Relaxed structures from a DFT study of a single Cu adatom on Cu(100)

They can include metastable forms and reference structures, such as a clean host or a free molecule. Learned potentials proposed many of the starting structures, and made any amorphous part.

A clean slab (Cu80), relaxed in r2SCAN+rVV10 with the first 32 atoms held:
80
Lattice="10.0709 0 0 0 10.0709 0 0 0 22.6" pbc="T T F"
Cu 0 0 2
Cu 2.518 0 2
Cu 5.035 0 2
Cu 7.553 0 2
Cu 0 2.518 2
Cu 2.518 2.518 2
Cu 5.035 2.518 2
Cu 7.553 2.518 2
Cu 0 5.035 2
Cu 2.518 5.035 2
Cu 5.035 5.035 2
Cu 7.553 5.035 2
Cu 0 7.553 2
Cu 2.518 7.553 2
Cu 5.035 7.553 2
Cu 7.553 7.553 2
Cu 1.259 1.259 3.78
Cu 3.777 1.259 3.78
Cu 6.294 1.259 3.78
Cu 8.812 1.259 3.78
Cu 1.259 3.777 3.78
Cu 3.777 3.777 3.78
Cu 6.294 3.777 3.78
Cu 8.812 3.777 3.78
Cu 1.259 6.294 3.78
Cu 3.777 6.294 3.78
Cu 6.294 6.294 3.78
Cu 8.812 6.294 3.78
Cu 1.259 8.812 3.78
Cu 3.777 8.812 3.78
Cu 6.294 8.812 3.78
Cu 8.812 8.812 3.78
Cu 0 0 5.567
Cu 2.518 0 5.567
Cu 5.035 0 5.567
Cu 7.553 0 5.567
Cu 0 2.518 5.567
Cu 2.518 2.518 5.567
Cu 5.035 2.518 5.567
Cu 7.553 2.518 5.567
Cu 0 5.035 5.567
Cu 2.518 5.035 5.567
Cu 5.035 5.035 5.567
Cu 7.553 5.035 5.567
Cu 0 7.553 5.567
Cu 2.518 7.553 5.567
Cu 5.035 7.553 5.567
Cu 7.553 7.553 5.567
Cu 1.259 1.259 7.355
Cu 3.777 1.259 7.355
Cu 6.294 1.259 7.355
Cu 8.812 1.259 7.355
Cu 1.259 3.777 7.355
Cu 3.777 3.777 7.355
Cu 6.294 3.777 7.355
Cu 8.812 3.777 7.355
Cu 1.259 6.294 7.355
Cu 3.777 6.294 7.355
Cu 6.294 6.294 7.355
Cu 8.812 6.294 7.355
Cu 1.259 8.812 7.355
Cu 3.777 8.812 7.355
Cu 6.294 8.812 7.355
Cu 8.812 8.812 7.355
Cu 0 0 9.084
Cu 2.518 0 9.084
Cu 5.035 0 9.084
Cu 7.553 0 9.084
Cu 0 2.518 9.084
Cu 2.518 2.518 9.084
Cu 5.035 2.518 9.084
Cu 7.553 2.518 9.084
Cu 0 5.035 9.084
Cu 2.518 5.035 9.084
Cu 5.035 5.035 9.084
Cu 7.553 5.035 9.084
Cu 0 7.553 9.084
Cu 2.518 7.553 9.084
Cu 5.035 7.553 9.084
Cu 7.553 7.553 9.084

A clean slab (Cu80), relaxed in PBEsol with the first 32 atoms held:
80
Lattice="10.08 0 0 0 10.08 0 0 0 22.6203" pbc="T T F"
Cu 0 0 2.002
Cu 2.52 0 2.002
Cu 5.04 0 2.002
Cu 7.56 0 2.002
Cu 0 2.52 2.002
Cu 2.52 2.52 2.002
Cu 5.04 2.52 2.002
Cu 7.56 2.52 2.002
Cu 0 5.04 2.002
Cu 2.52 5.04 2.002
Cu 5.04 5.04 2.002
Cu 7.56 5.04 2.002
Cu 0 7.56 2.002
Cu 2.52 7.56 2.002
Cu 5.04 7.56 2.002
Cu 7.56 7.56 2.002
Cu 1.26 1.26 3.784
Cu 3.78 1.26 3.784
Cu 6.3 1.26 3.784
Cu 8.82 1.26 3.784
Cu 1.26 3.78 3.784
Cu 3.78 3.78 3.784
Cu 6.3 3.78 3.784
Cu 8.82 3.78 3.784
Cu 1.26 6.3 3.784
Cu 3.78 6.3 3.784
Cu 6.3 6.3 3.784
Cu 8.82 6.3 3.784
Cu 1.26 8.82 3.784
Cu 3.78 8.82 3.784
Cu 6.3 8.82 3.784
Cu 8.82 8.82 3.784
Cu 0 0 5.57
Cu 2.52 0 5.57
Cu 5.04 0 5.57
Cu 7.56 0 5.57
Cu 0 2.52 5.57
Cu 2.52 2.52 5.57
Cu 5.04 2.52 5.57
Cu 7.56 2.52 5.57
Cu 0 5.04 5.57
Cu 2.52 5.04 5.57
Cu 5.04 5.04 5.57
Cu 7.56 5.04 5.57
Cu 0 7.56 5.57
Cu 2.52 7.56 5.57
Cu 5.04 7.56 5.57
Cu 7.56 7.56 5.57
Cu 1.26 1.26 7.359
Cu 3.78 1.26 7.359
Cu 6.3 1.26 7.359
Cu 8.82 1.26 7.359
Cu 1.26 3.78 7.359
Cu 3.78 3.78 7.359
Cu 6.3 3.78 7.359
Cu 8.82 3.78 7.359
Cu 1.26 6.3 7.359
Cu 3.78 6.3 7.359
Cu 6.3 6.3 7.359
Cu 8.82 6.3 7.359
Cu 1.26 8.82 7.359
Cu 3.78 8.82 7.359
Cu 6.3 8.82 7.359
Cu 8.82 8.82 7.359
Cu 0 0 9.085
Cu 2.52 0 9.085
Cu 5.04 0 9.085
Cu 7.56 0 9.085
Cu 0 2.52 9.085
Cu 2.52 2.52 9.085
Cu 5.04 2.52 9.085
Cu 7.56 2.52 9.085
Cu 0 5.04 9.085
Cu 2.52 5.04 9.085
Cu 5.04 5.04 9.085
Cu 7.56 5.04 9.085
Cu 0 7.56 9.085
Cu 2.52 7.56 9.085
Cu 5.04 7.56 9.085
Cu 7.56 7.56 9.085

A clean slab (Cu80), relaxed in RPBE with the first 32 atoms held:
80
Lattice="10.3891 0 0 0 10.3891 0 0 0 23.3142" pbc="T T F"
Cu 0 0 2.063
Cu 2.597 0 2.063
Cu 5.195 0 2.063
Cu 7.792 0 2.063
Cu 0 2.597 2.063
Cu 2.597 2.597 2.063
Cu 5.195 2.597 2.063
Cu 7.792 2.597 2.063
Cu 0 5.195 2.063
Cu 2.597 5.195 2.063
Cu 5.195 5.195 2.063
Cu 7.792 5.195 2.063
Cu 0 7.792 2.063
Cu 2.597 7.792 2.063
Cu 5.195 7.792 2.063
Cu 7.792 7.792 2.063
Cu 1.299 1.299 3.9
Cu 3.896 1.299 3.9
Cu 6.493 1.299 3.9
Cu 9.091 1.299 3.9
Cu 1.299 3.896 3.9
Cu 3.896 3.896 3.9
Cu 6.493 3.896 3.9
Cu 9.091 3.896 3.9
Cu 1.299 6.493 3.9
Cu 3.896 6.493 3.9
Cu 6.493 6.493 3.9
Cu 9.091 6.493 3.9
Cu 1.299 9.091 3.9
Cu 3.896 9.091 3.9
Cu 6.493 9.091 3.9
Cu 9.091 9.091 3.9
Cu 0 0 5.74
Cu 2.597 0 5.74
Cu 5.195 0 5.74
Cu 7.792 0 5.74
Cu 0 2.597 5.74
Cu 2.597 2.597 5.74
Cu 5.195 2.597 5.74
Cu 7.792 2.597 5.74
Cu 0 5.195 5.74
Cu 2.597 5.195 5.74
Cu 5.195 5.195 5.74
Cu 7.792 5.195 5.74
Cu 0 7.792 5.74
Cu 2.597 7.792 5.74
Cu 5.195 7.792 5.74
Cu 7.792 7.792 5.74
Cu 1.299 1.299 7.584
Cu 3.896 1.299 7.584
Cu 6.493 1.299 7.584
Cu 9.091 1.299 7.584
Cu 1.299 3.896 7.584
Cu 3.896 3.896 7.584
Cu 6.493 3.896 7.584
Cu 9.091 3.896 7.584
Cu 1.299 6.493 7.584
Cu 3.896 6.493 7.584
Cu 6.493 6.493 7.584
Cu 9.091 6.493 7.584
Cu 1.299 9.091 7.584
Cu 3.896 9.091 7.584
Cu 6.493 9.091 7.584
Cu 9.091 9.091 7.584
Cu 0 0 9.359
Cu 2.597 0 9.359
Cu 5.195 0 9.359
Cu 7.792 0 9.359
Cu 0 2.597 9.359
Cu 2.597 2.597 9.359
Cu 5.195 2.597 9.359
Cu 7.792 2.597 9.359
Cu 0 5.195 9.359
Cu 2.597 5.195 9.359
Cu 5.195 5.195 9.359
Cu 7.792 5.195 9.359
Cu 0 7.792 9.359
Cu 2.597 7.792 9.359
Cu 5.195 7.792 9.359
Cu 7.792 7.792 9.359
